Relaxed structures: amorphous Ti88Bi12 oxide

A learned potential made each cell by melting and quenching, and DFT then relaxed it at 0 K.

A cell of the glass, with its volume free (Bi4O66Ti30), relaxed in r2SCAN+rVV10:
100
Lattice="10.5593 0 0 0 10.5593 0 0 0 10.5593" pbc="T T T"
Ti 4.652 9.755 0.053
O 6.255 9.111 0.291
O 0.108 9.79 0.292
O 8.591 3.59 0.486
Ti 10.344 3.789 0.474
Ti 1.735 9.009 0.489
O 6.301 2.542 0.616
O 4.481 5.981 0.561
O 8.674 7.057 0.558
O 3.684 8.286 0.684
O 0.127 1.806 0.833
O 0.429 5.55 0.94
Bi 4.074 2.738 1.028
Ti 9.378 0.32 1.196
O 4.348 0.505 1.294
Ti 4.548 7.113 2.103
Ti 8.264 7.778 2.159
O 8.307 9.604 2.201
O 2.438 1.603 2.28
Ti 7.053 2.781 2.346
O 6.453 7.171 2.338
O 1.927 9.422 2.3
O 8.572 1.641 2.382
O 0.084 3.681 2.408
O 2.568 6.736 2.468
Ti 1.331 5.501 2.574
O 10.301 7.791 2.576
O 2.661 4.192 2.749
Ti 0.768 1.955 2.816
O 5.139 2.953 2.885
O 10.434 0.274 3.023
O 7.537 4.427 2.99
Ti 3.274 10.547 3.004
O 4.845 5.658 3.233
O 4.353 8.791 3.276
Ti 0.448 8.998 3.66
Ti 8.472 0.307 3.943
O 8.272 6.917 3.898
O 4.741 0.463 4.018
O 6.956 1.668 3.988
Ti 6.616 5.743 3.967
Ti 3.88 4.297 4.136
O 0.527 5.558 4.339
O 2.151 0.285 4.54
O 0.909 2.642 4.571
O 7.112 9.525 4.704
Bi 9.509 3.977 4.759
O 9.467 9.278 4.757
Ti 5.271 9.389 4.826
O 1.469 8.135 4.926
Ti 5.45 2.025 4.999
O 3.576 2.586 4.966
O 5.75 4.169 4.965
O 9.277 1.383 5.092
O 5.89 7.331 5.109
O 3.19 5.549 5.305
Ti 1.622 6.451 5.522
Ti 7.986 7.876 5.463
Ti 2.035 1.683 5.748
O 7.642 5.542 5.771
O 5.659 0.571 6.185
O 4.208 8.787 6.309
O 7.862 2.871 6.402
O 9.481 7.444 6.406
O 10.234 3.798 6.805
Ti 6.744 4.254 6.793
O 5.212 2.911 6.894
O 0.6 1.345 6.953
Ti 9.28 1.666 6.975
Ti 5.29 7.243 6.967
O 2.324 3.429 7.138
O 3.186 0.67 7.21
O 1.197 6.127 7.241
O 6.887 7.964 7.297
Ti 10.2 8.833 7.31
O 5.166 5.441 7.404
O 9.072 10.335 7.374
O 1.451 9.103 7.529
Ti 3.182 9.489 7.806
Ti 5.072 1.262 7.862
Ti 3.851 3.94 7.954
Ti 0.817 4.488 7.987
O 4.021 7.661 8.509
O 6.77 1.263 8.575
O 7.075 3.982 8.662
O 9.341 2.169 8.784
O 4.941 10.104 8.756
O 9.709 8.185 8.912
Bi 7.438 9.658 9.041
O 4.14 2.498 9.077
O 2.92 5.109 9.057
O 10.034 5.231 9.224
Bi 0.839 1.239 9.269
O 1.09 3.352 9.618
Ti 7.606 2.647 9.697
O 2.64 10.017 9.793
Ti 3.335 6.668 9.907
Ti 10.159 6.769 10.106
O 1.507 7.379 10.166
O 8.259 0.624 10.451

A cell of the glass, with its volume free (Bi4O66Ti30), relaxed in r2SCAN+rVV10:
100
Lattice="10.481 0 0 0 10.481 0 0 0 10.481" pbc="T T T"
O 3.103 0.765 0.316
O 8.975 1.193 0.286
O 4.304 3.41 0.273
O 1.433 6.577 0.317
Ti 2.777 4.968 0.521
O 9.892 8.161 0.504
Ti 4.767 9.548 0.48
O 6.158 8.535 0.632
O 8.91 5.803 0.793
O 5.717 0.831 0.936
O 4.533 5.806 0.853
Ti 5.918 4.39 1.005
Ti 7.442 1.523 1.33
Ti 0.868 7.804 1.681
Bi 7.848 7.899 1.829
O 7.432 3.413 1.919
O 0.998 9.658 1.913
O 8.115 10.112 1.906
Ti 2.421 0.485 1.967
O 0.777 1.572 2.016
O 10.346 3.957 2.069
Ti 9.828 0.263 2.196
Ti 8.753 4.711 2.245
O 6.815 5.759 2.173
O 3.74 9.55 2.174
O 2.255 4.765 2.333
O 2.996 2.021 2.781
O 5.062 3.987 2.806
O 8.703 1.701 2.88
O 10.159 7.228 2.865
Ti 1.193 3.132 3.018
O 2.324 7.348 3.023
Ti 4.063 8.168 3.482
O 5.88 8.597 3.518
O 5.567 1.49 3.942
Ti 4.232 2.858 3.891
O 10.065 10.424 4.022
O 8.765 5.272 4.062
Ti 2.457 5.676 4.112
O 4.326 6.369 4.103
Bi 6.328 5.283 4.302
O 8.288 8.177 4.252
O 0.058 2.846 4.455
O 2.625 3.802 4.531
O 2.172 0.11 4.589
Ti 8.923 1.491 4.736
Ti 9.807 7.1 4.714
O 0.707 5.777 4.832
O 7.494 0.294 5.079
Ti 6.917 8.968 5.05
O 3.786 8.675 5.19
O 5.27 3.607 5.415
O 7.761 2.723 5.488
Ti 6.096 1.694 5.613
Ti 0.609 10.32 5.62
O 6.127 7.26 5.811
O 0.123 8.516 5.814
O 3.937 1.737 5.857
Ti 3.423 10.468 5.935
Bi 9.814 4.304 6.003
O 2.915 5.824 6.048
O 9.982 1.084 6.29
O 8.956 6.637 6.309
Ti 4.174 7.028 6.38
O 5.462 10.28 6.42
O 7.679 8.751 6.931
O 2.046 0.017 7.109
Bi 3.559 3.696 7.067
O 1.227 3.607 7.319
O 7.471 4.91 7.321
Ti 7.077 6.744 7.432
Ti 9.608 8.201 7.519
O 5.132 5.917 7.6
O 3.31 8.041 7.628
O 5.789 2.674 7.996
Ti 6.234 9.682 8.041
O 9.83 9.793 8.261
O 8.89 2.72 8.43
O 0.545 7.309 8.371
O 7.431 0.397 8.603
O 3.408 1.947 8.628
Ti 7.183 3.652 8.61
O 6.014 7.888 8.605
O 8.507 7.198 8.777
Ti 9.156 0.916 8.941
Ti 0.478 3.418 8.936
Ti 2.17 0.576 9.027
O 9.986 4.916 9.043
Ti 2.272 7.682 9.1
O 0.606 1.458 9.18
O 3.205 5.786 9.205
O 4.889 10.352 9.189
Ti 4.894 6.511 9.563
O 1.788 9.36 9.574
O 6.4 5.169 9.77
Ti 4.92 1.914 9.864
Ti 9.865 6.552 9.88
O 1.711 3.746 10.22
O 3.848 8.028 10.231
O 6.698 2.73 10.315
